Relaxed structures: P63/mmc CuScO2(11-22) on Cmc21 Sr2Nb2O7(010)

1 cell of CuScO2(11-22) on 3 of Sr2Nb2O7(010), with [1-100] along [001]; the film is strained by +2.7% and +0.5% in the plane and −1.0% along its normal. The learned potential PET-MAD placed the film on the substrate, for up to three pairs of terminations. DFT then relaxed up to 6 Å on each side of the interface, with the rest of the substrate held and the rest of the film rigid, and the same atoms of each slab alone.

The interface (24 Cu, 24 Nb, 132 O, 24 Sc and 24 Sr atoms), relaxed in r2SCAN+rVV10:
228
Lattice="0 5.7132 0 -11.8827 0 0 0 0 57.6" pbc="T T F"
O -11.88 1.044 6.93
O -7.919 1.044 6.93
O -3.958 1.044 6.93
O -11.88 3.892 7.307
O -7.919 3.892 7.307
O -3.958 3.892 7.307
Sr -9.9 2.408 7.619
Sr -5.94 2.408 7.619
Sr -1.979 2.408 7.619
Nb -11.878 5.456 8.201
Nb -7.917 5.456 8.201
Nb -3.956 5.456 8.201
O -9.9 5.666 8.583
O -5.94 5.666 8.583
O -1.979 5.666 8.583
O -11.881 1.749 9.61
O -7.92 1.749 9.61
O -3.959 1.749 9.61
O -11.881 4.607 10.155
O -7.92 4.607 10.155
O -3.959 4.607 10.155
Nb -11.871 2.877 11.066
Nb -7.91 2.877 11.066
Nb -3.949 2.877 11.066
Sr -9.897 0.021 11.217
Sr -5.936 0.021 11.217
Sr -1.975 0.021 11.217
O -9.901 2.993 11.3
O -5.94 2.993 11.3
O -1.979 2.993 11.3
O -7.922 1.424 12.407
O -3.961 1.424 12.407
O 0 1.424 12.407
O -7.922 4.28 12.823
O -3.961 4.28 12.823
O 0 4.28 12.823
O -9.902 0.142 13.918
O -5.941 0.142 13.918
O -1.98 0.142 13.918
Sr -9.902 2.875 13.992
Sr -5.941 2.875 13.992
Sr -1.98 2.875 13.992
Nb -7.922 0.006 14.169
Nb -3.961 0.006 14.169
Nb 0 0.006 14.169
O -7.922 1.74 15.087
O -3.961 1.74 15.087
O 0 1.74 15.087
O -7.922 4.558 15.589
O -3.961 4.558 15.589
O 0 4.558 15.589
O -9.902 2.883 16.642
O -5.941 2.883 16.642
O -1.98 2.883 16.642
Nb -7.922 2.689 16.944
Nb -3.961 2.689 16.944
Nb 0 2.689 16.944
O -7.922 1.18 17.956
O -3.961 1.18 17.956
O 0 1.18 17.956
Sr -9.902 5.352 18.112
Sr -5.941 5.352 18.112
Sr -1.98 5.352 18.112
O -7.922 3.9 18.357
O -3.961 3.9 18.357
O 0 3.9 18.357
O -9.902 1.043 20.198
O -5.941 1.043 20.198
O -1.98 1.043 20.198
Sr -7.922 2.495 20.444
Sr -3.961 2.495 20.444
Sr 0 2.495 20.444
O -9.902 4.036 20.6
O -5.941 4.036 20.6
O -1.98 4.036 20.6
Nb -9.902 5.546 21.611
Nb -5.941 5.546 21.611
Nb -1.98 5.546 21.611
O -7.922 0.026 21.914
O -3.961 0.026 21.914
O 0 0.026 21.914
O -9.902 1.701 22.966
O -5.941 1.701 22.966
O -1.98 1.701 22.966
O -9.902 4.597 23.469
O -5.941 4.597 23.469
O -1.98 4.597 23.469
Nb -9.902 2.863 24.387
Nb -5.941 2.863 24.387
Nb -1.98 2.863 24.387
Sr -7.922 0.018 24.563
Sr -3.961 0.018 24.563
Sr 0 0.018 24.563
O -7.922 2.998 24.638
O -3.961 2.998 24.638
O 0 2.998 24.638
O -9.902 1.424 25.733
O -5.941 1.424 25.733
O -1.98 1.424 25.733
O -9.902 4.28 26.149
O -5.941 4.28 26.149
O -1.98 4.28 26.149
O -3.962 0.166 27.24
O -0.001 0.078 27.26
O -7.922 0.217 27.252
Sr -11.876 2.909 27.349
Sr -3.91 2.878 27.348
Nb -5.927 0.032 27.444
Sr -7.954 2.886 27.358
Nb -9.913 0.019 27.477
Nb -1.981 0.011 27.526
O -5.939 1.746 28.408
O -1.917 1.748 28.407
O -9.974 1.676 28.531
O -9.73 4.501 28.829
O -6.04 4.545 28.858
O -2.081 4.501 28.892
O -7.936 2.719 29.945
O -3.939 2.593 30.031
O -11.854 3.133 30.113
Nb -5.903 2.679 30.269
Nb -1.938 2.726 30.337
Nb -9.898 2.715 30.401
Sr -7.89 5.484 30.489
O -1.642 1.117 31.042
O -6.064 1.196 31.277
O -9.674 4.128 31.485
O -5.859 4.093 31.52
O -9.938 1.25 31.581
Sr -3.909 0.154 31.659
O -2.24 3.879 31.826
Sr -11.87 5.18 31.835
Cu -6.97 3.453 32.849
O -2.947 1.529 33.397
O -8.355 2.644 33.644
Sc -9.379 0.959 33.76
Sc -3.288 3.41 33.775
O -10.553 4.967 34.03
O -4.518 5.055 33.965
Cu -6.255 5.286 34.493
Cu -0.281 4.723 34.841
O -8.038 5.611 34.874
O -2.08 4.484 34.99
Sc -3.291 0.636 35.128
Sc -9.155 3.761 35.119
O -10.09 1.83 35.453
O -4.119 2.585 35.537
Cu -11.846 1.7 35.979
Cu -5.891 2.724 35.985
O -1.741 1.648 36.394
O -7.668 2.738 36.436
Sc -8.598 0.851 36.733
Sc -2.724 3.544 36.778
O -9.595 4.673 37.003
O -3.675 5.432 37.049
Cu -11.367 4.616 37.456
Cu -5.438 5.473 37.49
O -7.205 5.558 37.941
O -1.244 4.545 37.957
Sc -2.217 0.725 38.215
Sc -8.176 3.656 38.221
O -9.146 1.757 38.524
O -3.198 2.61 38.561
Cu -10.91 1.732 38.995
Cu -4.968 2.67 38.995
O -0.797 1.724 39.481
O -6.739 2.665 39.481
Sc -7.718 0.767 39.761
Sc -1.777 3.62 39.763
O -8.701 4.578 40.044
O -2.759 5.514 40.045
Cu -10.472 4.588 40.525
Cu -4.53 5.527 40.525
O -0.359 4.581 41.011
O -6.3 5.522 41.011
Sc -1.339 0.763 41.293
Sc -7.28 3.623 41.291
O -8.262 1.722 41.574
O -2.321 2.657 41.575
Cu -10.033 1.732 42.055
Cu -4.091 2.67 42.055
O -11.803 1.724 42.541
O -5.862 2.665 42.54
Sc -6.841 0.767 42.821
Sc -0.9 3.62 42.823
O -7.824 4.578 43.104
O -1.882 5.514 43.105
Cu -9.595 4.588 43.584
Cu -3.653 5.527 43.585
O -11.364 4.581 44.071
O -5.423 5.522 44.07
Sc -0.462 0.763 44.352
Sc -6.403 3.623 44.351
O -7.385 1.722 44.633
O -1.444 2.657 44.634
Cu -9.156 1.732 45.114
Cu -3.214 2.67 45.114
O -10.926 1.724 45.6
O -4.984 2.665 45.6
Sc -5.933 0.768 45.891
Sc -11.873 3.621 45.93
O -1.007 5.514 46.148
O -6.937 4.588 46.154
Cu -8.717 4.617 46.62
Cu -2.764 5.519 46.66
O -10.472 4.601 47.105
O -4.538 5.525 47.126
Sc -5.513 3.648 47.335
Sc -11.475 0.747 47.368
O -6.471 1.739 47.676
O -0.512 2.659 47.705
Cu -8.265 1.666 48.037
Cu -2.281 2.694 48.101
O -9.997 1.696 48.569
O -4.05 2.688 48.595
Sc -4.98 0.786 49.055
Sc -10.939 3.6 49.141
O -6.04 4.61 49.208
O -0.136 5.516 49.21
Cu -1.937 5.488 49.529
Cu -7.833 4.695 49.608
Cu -7.356 2.371 50.127
O -9.536 4.8 50.11
O -3.644 5.386 50.119
Sc -4.616 3.635 50.248
Sc -10.642 0.806 50.296
O -5.618 1.934 50.654
O -11.349 2.52 50.7

The strained slab of P63/mmc CuScO2(11-22) alone (24 Cu, 48 O and 24 Sc atoms), relaxed in r2SCAN+rVV10:
96
Lattice="0 5.7132 0 -11.8827 0 0 0 0 30.72" pbc="T T F"
O -2.808 1.86 6.723
O -8.546 2.446 6.761
Sc -3.517 3.576 7.137
Sc -9.528 0.737 7.164
Cu -6.814 2.023 7.282
O -10.515 4.713 7.313
O -4.623 5.289 7.325
Cu -6.318 5.414 7.821
Cu -0.338 4.63 7.893
O -2.135 4.577 8.205
O -8.109 5.473 8.213
Sc -3.203 0.782 8.29
Sc -9.18 3.59 8.366
O -10.102 1.684 8.822
O -4.154 2.68 8.862
Cu -11.864 1.675 9.329
Cu -5.889 2.694 9.371
O -1.754 1.72 9.712
O -7.674 2.634 9.743
Sc -8.645 0.728 10.081
Sc -2.671 3.632 10.055
O -9.611 4.561 10.29
O -3.677 5.49 10.312
Cu -11.381 4.569 10.754
Cu -5.429 5.475 10.795
O -1.255 4.58 11.263
O -7.206 5.499 11.251
Sc -2.269 0.757 11.5
Sc -8.209 3.609 11.531
O -9.16 1.709 11.833
O -3.22 2.658 11.836
Cu -10.927 1.723 12.294
Cu -4.985 2.661 12.294
O -0.814 1.715 12.78
O -6.755 2.656 12.78
Sc -7.735 0.758 13.06
Sc -1.794 3.611 13.062
O -8.718 4.569 13.343
O -2.776 5.505 13.344
Cu -10.488 4.579 13.824
Cu -4.546 5.518 13.824
O -0.375 4.572 14.31
O -6.316 5.513 14.31
Sc -1.355 0.754 14.592
Sc -7.296 3.614 14.59
O -8.279 1.713 14.873
O -2.337 2.648 14.874
Cu -10.05 1.723 15.354
Cu -4.108 2.661 15.354
O -11.819 1.715 15.84
O -5.878 2.656 15.839
Sc -6.858 0.758 16.12
Sc -0.917 3.611 16.122
O -7.84 4.569 16.403
O -1.899 5.505 16.404
Cu -9.611 4.579 16.884
Cu -3.669 5.518 16.884
O -11.381 4.572 17.37
O -5.439 5.513 17.369
Sc -6.419 3.614 17.65
Sc -0.478 0.754 17.651
O -7.402 1.713 17.932
O -1.46 2.648 17.933
Cu -9.173 1.723 18.413
Cu -3.231 2.661 18.413
O -10.942 1.715 18.899
O -5.001 2.656 18.899
Sc -5.949 0.76 19.19
Sc -0.007 3.612 19.229
O -1.023 5.505 19.447
O -6.954 4.579 19.453
Cu -8.733 4.608 19.919
Cu -2.781 5.511 19.959
O -10.488 4.592 20.404
O -4.555 5.516 20.425
Sc -5.529 3.639 20.634
Sc -11.492 0.738 20.667
O -6.488 1.73 20.975
O -0.529 2.65 21.003
Cu -8.281 1.657 21.336
Cu -2.297 2.685 21.4
O -10.014 1.688 21.867
O -4.067 2.679 21.894
Sc -4.997 0.777 22.354
Sc -10.956 3.591 22.44
O -6.056 4.601 22.507
O -0.152 5.507 22.509
Cu -1.953 5.479 22.828
Cu -7.849 4.686 22.907
Cu -7.373 2.362 23.426
O -9.552 4.791 23.409
O -3.661 5.377 23.418
Sc -4.632 3.626 23.547
Sc -10.659 0.797 23.595
O -5.635 1.925 23.953
O -11.365 2.511 23.999

The interface (24 Cu, 24 Nb, 132 O, 24 Sc and 24 Sr atoms), relaxed in r2SCAN+rVV10:
228
Lattice="0 5.7132 0 -11.8827 0 0 0 0 57.6" pbc="T T F"
O -11.88 1.044 6.564
O -7.919 1.044 6.564
O -3.958 1.044 6.564
O -11.88 3.892 6.942
O -7.919 3.892 6.942
O -3.958 3.892 6.942
Sr -9.9 2.408 7.254
Sr -5.94 2.408 7.254
Sr -1.979 2.408 7.254
Nb -11.878 5.456 7.836
Nb -7.917 5.456 7.836
Nb -3.956 5.456 7.836
O -9.9 5.666 8.218
O -5.94 5.666 8.218
O -1.979 5.666 8.218
O -11.881 1.749 9.245
O -7.92 1.749 9.245
O -3.959 1.749 9.245
O -11.881 4.607 9.79
O -7.92 4.607 9.79
O -3.959 4.607 9.79
Nb -11.871 2.877 10.7
Nb -7.91 2.877 10.7
Nb -3.949 2.877 10.7
Sr -9.897 0.021 10.852
Sr -5.936 0.021 10.852
Sr -1.975 0.021 10.852
O -9.901 2.993 10.935
O -5.94 2.993 10.935
O -1.979 2.993 10.935
O -7.922 1.424 12.041
O -3.961 1.424 12.041
O 0 1.424 12.041
O -7.922 4.28 12.457
O -3.961 4.28 12.457
O 0 4.28 12.457
O -9.902 0.142 13.552
O -5.941 0.142 13.552
O -1.98 0.142 13.552
Sr -9.902 2.875 13.627
Sr -5.941 2.875 13.627
Sr -1.98 2.875 13.627
Nb -7.922 0.006 13.803
Nb -3.961 0.006 13.803
Nb 0 0.006 13.803
O -7.922 1.74 14.721
O -3.961 1.74 14.721
O 0 1.74 14.721
O -7.922 4.558 15.224
O -3.961 4.558 15.224
O 0 4.558 15.224
O -9.902 2.883 16.277
O -5.941 2.883 16.277
O -1.98 2.883 16.277
Nb -7.922 2.689 16.579
Nb -3.961 2.689 16.579
Nb 0 2.689 16.579
O -7.922 1.18 17.59
O -3.961 1.18 17.59
O 0 1.18 17.59
Sr -9.902 5.352 17.747
Sr -5.941 5.352 17.747
Sr -1.98 5.352 17.747
O -7.922 3.9 17.992
O -3.961 3.9 17.992
O 0 3.9 17.992
O -9.902 1.043 19.833
O -5.941 1.043 19.833
O -1.98 1.043 19.833
Sr -7.922 2.495 20.078
Sr -3.961 2.495 20.078
Sr 0 2.495 20.078
O -9.902 4.036 20.235
O -5.941 4.036 20.235
O -1.98 4.036 20.235
Nb -9.902 5.546 21.246
Nb -5.941 5.546 21.246
Nb -1.98 5.546 21.246
O -7.922 0.026 21.549
O -3.961 0.026 21.549
O 0 0.026 21.549
O -9.902 1.701 22.601
O -5.941 1.701 22.601
O -1.98 1.701 22.601
O -9.902 4.597 23.104
O -5.941 4.597 23.104
O -1.98 4.597 23.104
Nb -9.902 2.863 24.022
Nb -5.941 2.863 24.022
Nb -1.98 2.863 24.022
Sr -7.922 0.018 24.198
Sr -3.961 0.018 24.198
Sr 0 0.018 24.198
O -7.922 2.998 24.273
O -3.961 2.998 24.273
O 0 2.998 24.273
O -9.902 1.424 25.368
O -5.941 1.424 25.368
O -1.98 1.424 25.368
O -9.902 4.28 25.784
O -5.941 4.28 25.784
O -1.98 4.28 25.784
O -7.926 0.15 26.848
O -11.869 0.149 26.9
O -3.972 0.122 26.922
Sr -3.965 2.89 26.934
Sr -11.854 2.891 26.97
Sr -7.946 2.908 26.981
Nb -9.892 0.036 27.109
Nb -5.957 0.045 27.104
Nb -1.98 0.043 27.085
O -5.972 1.772 28.025
O -1.974 1.77 27.984
O -9.87 1.698 28.134
O -9.866 4.569 28.545
O -1.933 4.592 28.524
O -6.034 4.647 28.597
O -4.004 2.888 29.516
O -11.843 2.827 29.615
O -7.917 2.874 29.645
Nb -5.932 2.697 29.936
Nb -1.984 2.701 29.899
Nb -9.894 2.709 30.051
Sr -0.028 5.394 30.316
Sr -3.97 5.436 30.519
Sr -7.892 5.385 30.577
O -2.036 1.127 30.742
O -5.962 1.127 30.775
O -9.893 1.223 31.159
O -2.075 3.959 31.183
O -9.833 4.054 31.242
O -5.868 3.924 31.38
O -0.196 5.629 32.556
O -3.819 5.424 32.978
Cu -1.947 5.432 32.988
Sc -10.846 1.156 33.252
Sc -4.938 3.716 33.362
O -11.72 2.845 33.65
O -5.782 1.915 33.699
Cu -1.602 2.904 34.017
Cu -7.504 1.954 34.155
O -3.388 2.8 34.368
O -9.286 1.994 34.462
Sc -4.307 0.874 34.612
Sc -10.461 3.754 34.896
O -11.125 0.011 35.064
O -5.313 4.702 35.085
Cu -1.073 5.661 35.438
Cu -7.053 4.669 35.573
O -8.826 4.696 35.933
O -2.841 5.627 35.952
Sc -9.682 0.905 36.244
Sc -3.795 3.735 36.253
O -4.758 1.846 36.543
O -10.735 2.785 36.634
Cu -6.52 1.862 37.01
Cu -0.617 2.79 37.073
O -8.283 1.873 37.497
O -2.381 2.789 37.481
Sc -3.349 0.884 37.742
Sc -9.245 3.764 37.796
O -4.304 4.705 38.062
O -10.232 5.658 38.061
Cu -6.064 4.723 38.528
Cu -0.122 5.662 38.528
O -7.833 4.716 39.014
O -1.892 5.657 39.013
Sc -8.813 0.898 39.295
Sc -2.872 3.758 39.294
O -3.854 1.857 39.577
O -9.795 2.793 39.578
Cu -5.625 1.867 40.057
Cu -11.566 2.805 40.057
O -7.395 1.859 40.544
O -1.453 2.8 40.543
Sc -2.433 0.902 40.824
Sc -8.375 3.755 40.825
O -3.416 4.713 41.106
O -9.357 5.649 41.107
Cu -5.186 4.723 41.587
Cu -11.127 5.662 41.587
O -6.956 4.716 42.073
O -1.015 5.657 42.073
Sc -7.936 0.898 42.355
Sc -1.994 3.758 42.353
O -2.977 1.857 42.636
O -8.918 2.793 42.637
Cu -4.748 1.867 43.117
Cu -10.689 2.805 43.117
O -6.518 1.859 43.603
O -0.576 2.8 43.602
Sc -1.556 0.902 43.883
Sc -7.497 3.755 43.885
O -2.538 4.713 44.166
O -8.479 5.649 44.167
Cu -4.309 4.723 44.647
Cu -10.25 5.662 44.647
O -6.079 4.716 45.133
O -0.138 5.657 45.132
Sc -7.066 0.9 45.376
Sc -1.091 3.761 45.445
O -2.065 1.859 45.692
O -8.023 2.797 45.696
Cu -3.833 1.878 46.111
Cu -9.79 2.784 46.184
O -5.603 1.901 46.57
O -11.557 2.791 46.646
Sc -0.648 0.902 46.891
Sc -6.643 3.781 46.957
O -1.582 4.719 47.236
O -7.519 5.68 47.236
Cu -9.296 0.004 47.625
Cu -3.342 4.772 47.742
O -11.043 5.646 48.125
O -5.158 4.721 48.15
Sc -5.954 0.963 48.299
Sc -0.111 3.749 48.591
O -1.117 1.842 48.758
O -7.027 2.753 48.783
Cu -8.843 2.671 49.054
Cu -2.874 1.621 49.201
O -4.633 1.697 49.554
O -10.571 2.613 49.585
Sc -11.603 0.887 49.794
Sc -5.197 3.558 49.869
O -0.657 4.88 50.206
Cu -2.46 4.744 50.519
O -4.136 4.479 51.059

The strained slab of P63/mmc CuScO2(11-22) alone (24 Cu, 48 O and 24 Sc atoms), relaxed in r2SCAN+rVV10:
96
Lattice="0 5.7132 0 -11.8827 0 0 0 0 32" pbc="T T F"
O -0.299 0.159 6.54
Cu -1.982 5.638 7.08
O -3.777 5.479 7.404
Sc -11.161 1.098 7.74
Sc -4.727 3.775 7.808
O -5.757 2.046 8.021
O -11.71 2.968 8.047
Cu -7.491 1.989 8.529
Cu -1.571 3.039 8.453
O -9.305 1.905 8.803
O -3.335 2.825 8.852
Sc -4.328 0.909 9.003
Sc -10.377 3.687 9.3
O -5.287 4.729 9.479
O -11.172 5.643 9.455
Cu -1.107 5.584 9.847
Cu -7.028 4.646 9.986
O -8.804 4.676 10.357
O -2.864 5.643 10.366
Sc -9.672 0.872 10.626
Sc -3.81 3.76 10.71
O -4.773 1.864 10.955
O -10.725 2.741 11.03
Cu -6.537 1.868 11.409
Cu -0.611 2.785 11.484
O -8.299 1.854 11.899
O -2.38 2.797 11.903
Sc -3.351 0.896 12.152
Sc -9.261 3.75 12.217
O -4.314 4.72 12.495
O -10.245 5.644 12.461
Cu -6.075 4.718 12.944
Cu -0.133 5.657 12.944
O -7.845 4.711 13.43
O -1.903 5.652 13.43
Sc -8.825 0.893 13.712
Sc -2.883 3.753 13.71
O -3.866 1.851 13.993
O -9.807 2.787 13.994
Cu -5.637 1.862 14.473
Cu -11.577 2.8 14.474
O -7.406 1.854 14.96
O -1.465 2.795 14.959
Sc -2.445 0.897 15.24
Sc -8.386 3.75 15.241
O -3.427 4.708 15.522
O -9.368 5.644 15.523
Cu -5.198 4.718 16.003
Cu -11.139 5.657 16.003
O -6.968 4.711 16.489
O -1.026 5.652 16.489
Sc -7.948 0.893 16.771
Sc -2.006 3.753 16.769
O -2.989 1.851 17.052
O -8.93 2.787 17.053
Cu -4.76 1.862 17.533
Cu -10.7 2.8 17.533
O -6.529 1.854 18.019
O -0.588 2.795 18.019
Sc -1.568 0.897 18.299
Sc -7.509 3.75 18.301
O -2.55 4.708 18.582
O -8.491 5.644 18.583
Cu -4.321 4.718 19.063
Cu -10.262 5.657 19.063
O -6.091 4.711 19.549
O -0.149 5.652 19.548
Sc -7.077 0.895 19.792
Sc -1.102 3.756 19.861
O -2.077 1.854 20.108
O -8.035 2.792 20.112
Cu -3.845 1.873 20.527
Cu -9.802 2.779 20.6
O -5.614 1.896 20.986
O -11.569 2.786 21.062
Sc -0.66 0.897 21.307
Sc -6.655 3.776 21.373
O -1.594 4.713 21.652
O -7.53 5.675 21.652
Cu -9.307 5.712 22.041
Cu -3.354 4.767 22.158
O -11.054 5.641 22.541
O -5.17 4.716 22.566
Sc -5.966 0.958 22.715
Sc -0.122 3.744 23.007
O -1.129 1.837 23.174
O -7.039 2.748 23.199
Cu -8.855 2.665 23.47
Cu -2.886 1.616 23.617
O -4.645 1.692 23.97
O -10.583 2.608 24.001
Sc -11.615 0.881 24.21
Sc -5.208 3.553 24.285
O -0.668 4.875 24.622
Cu -2.472 4.739 24.935
O -4.148 4.473 25.475

The interface (24 Cu, 24 Nb, 132 O, 24 Sc and 24 Sr atoms), relaxed in r2SCAN+rVV10:
228
Lattice="0 5.7132 0 -11.8827 0 0 0 0 60.48" pbc="T T F"
O -11.88 1.044 7.907
O -7.919 1.044 7.907
O -3.958 1.044 7.907
O -11.88 3.892 8.284
O -7.919 3.892 8.284
O -3.958 3.892 8.284
Sr -9.9 2.408 8.596
Sr -5.94 2.408 8.596
Sr -1.979 2.408 8.596
Nb -11.878 5.456 9.178
Nb -7.917 5.456 9.178
Nb -3.956 5.456 9.178
O -9.9 5.666 9.56
O -5.94 5.666 9.56
O -1.979 5.666 9.56
O -11.881 1.749 10.587
O -7.92 1.749 10.587
O -3.959 1.749 10.587
O -11.881 4.607 11.132
O -7.92 4.607 11.132
O -3.959 4.607 11.132
Nb -11.871 2.877 12.043
Nb -7.91 2.877 12.043
Nb -3.949 2.877 12.043
Sr -9.897 0.021 12.194
Sr -5.936 0.021 12.194
Sr -1.975 0.021 12.194
O -9.901 2.993 12.277
O -5.94 2.993 12.277
O -1.979 2.993 12.277
O -7.922 1.424 13.384
O -3.961 1.424 13.384
O 0 1.424 13.384
O -7.922 4.28 13.8
O -3.961 4.28 13.8
O 0 4.28 13.8
O -9.902 0.142 14.895
O -5.941 0.142 14.895
O -1.98 0.142 14.895
Sr -9.902 2.875 14.969
Sr -5.941 2.875 14.969
Sr -1.98 2.875 14.969
Nb -7.922 0.006 15.146
Nb -3.961 0.006 15.146
Nb 0 0.006 15.146
O -7.922 1.74 16.064
O -3.961 1.74 16.064
O 0 1.74 16.064
O -7.922 4.558 16.566
O -3.961 4.558 16.566
O 0 4.558 16.566
O -9.902 2.883 17.619
O -5.941 2.883 17.619
O -1.98 2.883 17.619
Nb -7.922 2.689 17.921
Nb -3.961 2.689 17.921
Nb 0 2.689 17.921
O -7.922 1.18 18.933
O -3.961 1.18 18.933
O 0 1.18 18.933
Sr -9.902 5.352 19.089
Sr -5.941 5.352 19.089
Sr -1.98 5.352 19.089
O -7.922 3.9 19.334
O -3.961 3.9 19.334
O 0 3.9 19.334
O -9.902 1.043 21.175
O -5.941 1.043 21.175
O -1.98 1.043 21.175
Sr -7.922 2.495 21.421
Sr -3.961 2.495 21.421
Sr 0 2.495 21.421
O -9.902 4.036 21.577
O -5.941 4.036 21.577
O -1.98 4.036 21.577
Nb -9.902 5.546 22.588
Nb -5.941 5.546 22.588
Nb -1.98 5.546 22.588
O -7.922 0.026 22.891
O -3.961 0.026 22.891
O 0 0.026 22.891
O -9.902 1.701 23.943
O -5.941 1.701 23.943
O -1.98 1.701 23.943
O -9.902 4.597 24.446
O -5.941 4.597 24.446
O -1.98 4.597 24.446
Nb -9.902 2.863 25.364
Nb -5.941 2.863 25.364
Nb -1.98 2.863 25.364
Sr -7.922 0.018 25.54
Sr -3.961 0.018 25.54
Sr 0 0.018 25.54
O -7.922 2.998 25.615
O -3.961 2.998 25.615
O 0 2.998 25.615
O -9.902 1.424 26.71
O -5.941 1.424 26.71
O -1.98 1.424 26.71
O -9.902 4.28 27.126
O -5.941 4.28 27.126
O -1.98 4.28 27.126
O -0.02 0.106 28.234
O -3.965 0.222 28.167
O -7.905 0.109 28.253
Sr -11.873 2.864 28.311
Sr -8.017 2.877 28.271
Sr -3.897 2.88 28.324
Nb -5.938 0.022 28.41
Nb -1.998 0.001 28.496
Nb -9.933 5.705 28.503
O -5.964 1.796 29.333
O -9.894 1.706 29.435
O -1.936 1.713 29.419
O -9.938 4.493 29.837
O -2.209 4.531 29.897
O -5.75 4.608 29.885
O -0.04 2.923 30.927
O -7.96 3.109 30.913
O -3.926 2.506 31.01
Nb -6.035 2.765 31.09
Nb -1.968 2.639 31.329
Nb -10.002 2.698 31.319
Sr -4.007 5.668 32
O -1.786 1.103 32.236
O -6.355 1.352 32.212
O -9.947 1.185 32.34
Sr -7.954 5.241 32.438
O -5.666 3.907 32.525
O -9.987 3.966 32.625
O -2 3.879 32.826
Sr -11.865 5.398 33.241
O -4.758 0.774 34.126
Sc -5.875 2.455 34.139
Cu -3.089 3.6 34.263
O -7.158 4.264 34.622
Cu -8.88 4.165 35.198
O -4.546 3.482 35.347
O -10.734 4.279 35.313
Sc -5.606 5.369 35.52
O -0.636 0.734 35.654
Sc -11.589 2.527 35.791
O -6.612 1.556 35.874
Cu -2.384 0.699 36.265
Cu -8.362 1.642 36.377
O -10.157 1.56 36.791
O -4.124 0.632 36.881
Sc -11.184 5.379 37.016
Sc -5.149 2.503 37.126
O -6.124 4.392 37.436
O -0.225 3.463 37.457
Cu -7.923 4.385 37.814
Cu -1.972 3.421 37.948
O -9.706 4.423 38.293
O -3.73 3.46 38.356
Sc -4.707 5.366 38.603
Sc -10.601 2.517 38.673
O -11.62 0.627 38.883
O -5.679 1.549 38.93
Cu -1.502 0.626 39.377
Cu -7.437 1.568 39.397
O -3.262 0.607 39.864
O -9.204 1.548 39.864
Sc -4.242 2.506 40.144
Sc -10.183 5.366 40.146
O -11.165 3.471 40.428
O -5.224 4.407 40.427
Cu -1.053 3.459 40.908
Cu -6.995 4.397 40.907
O -2.824 3.464 41.393
O -8.765 4.405 41.394
Sc -9.745 2.509 41.675
Sc -3.803 5.362 41.674
O -10.727 0.615 41.957
O -4.786 1.551 41.956
Cu -0.615 0.602 42.437
Cu -6.557 1.541 42.437
O -2.385 0.607 42.923
O -8.326 1.548 42.923
Sc -3.365 2.506 43.203
Sc -9.306 5.366 43.205
O -10.288 3.471 43.487
O -4.347 4.407 43.486
Cu -0.176 3.459 43.967
Cu -6.118 4.397 43.967
O -1.946 3.464 44.453
O -7.888 4.405 44.453
Sc -8.868 2.509 44.735
Sc -2.926 5.362 44.733
O -9.85 0.615 45.017
O -3.909 1.551 45.016
Cu -11.62 0.602 45.497
Cu -5.68 1.541 45.497
O -1.508 0.607 45.982
O -7.449 1.548 45.983
Sc -2.488 2.506 46.263
Sc -8.429 5.366 46.265
O -9.411 3.471 46.546
O -3.47 4.407 46.546
Cu -11.183 3.491 47.003
Cu -5.232 4.419 47.02
O -1.066 3.479 47.493
O -7 4.411 47.474
Sc -2.064 5.362 47.73
Sc -7.922 2.526 47.822
O -8.955 0.614 48.059
O -2.983 1.553 48.071
Cu -10.728 0.56 48.459
Cu -4.755 1.523 48.562
O -0.584 0.612 48.979
O -6.536 1.543 48.99
Sc -7.475 5.382 49.272
Sc -1.541 2.517 49.415
O -8.509 3.479 49.594
O -2.554 4.408 49.59
Cu -10.294 3.605 49.968
Cu -4.337 4.512 49.992
Cu -9.681 1.384 50.476
O -0.14 3.654 50.473
O -6.086 4.42 50.478
Sc -1.169 5.379 50.646
O -2.107 1.389 51.032
O -8.094 0.615 51.1
Sc -6.917 2.51 51.066
Cu -3.894 1.306 51.374
O -5.586 1.267 51.984
Sc -6.753 5.314 52.201
O -7.396 3.571 52.611
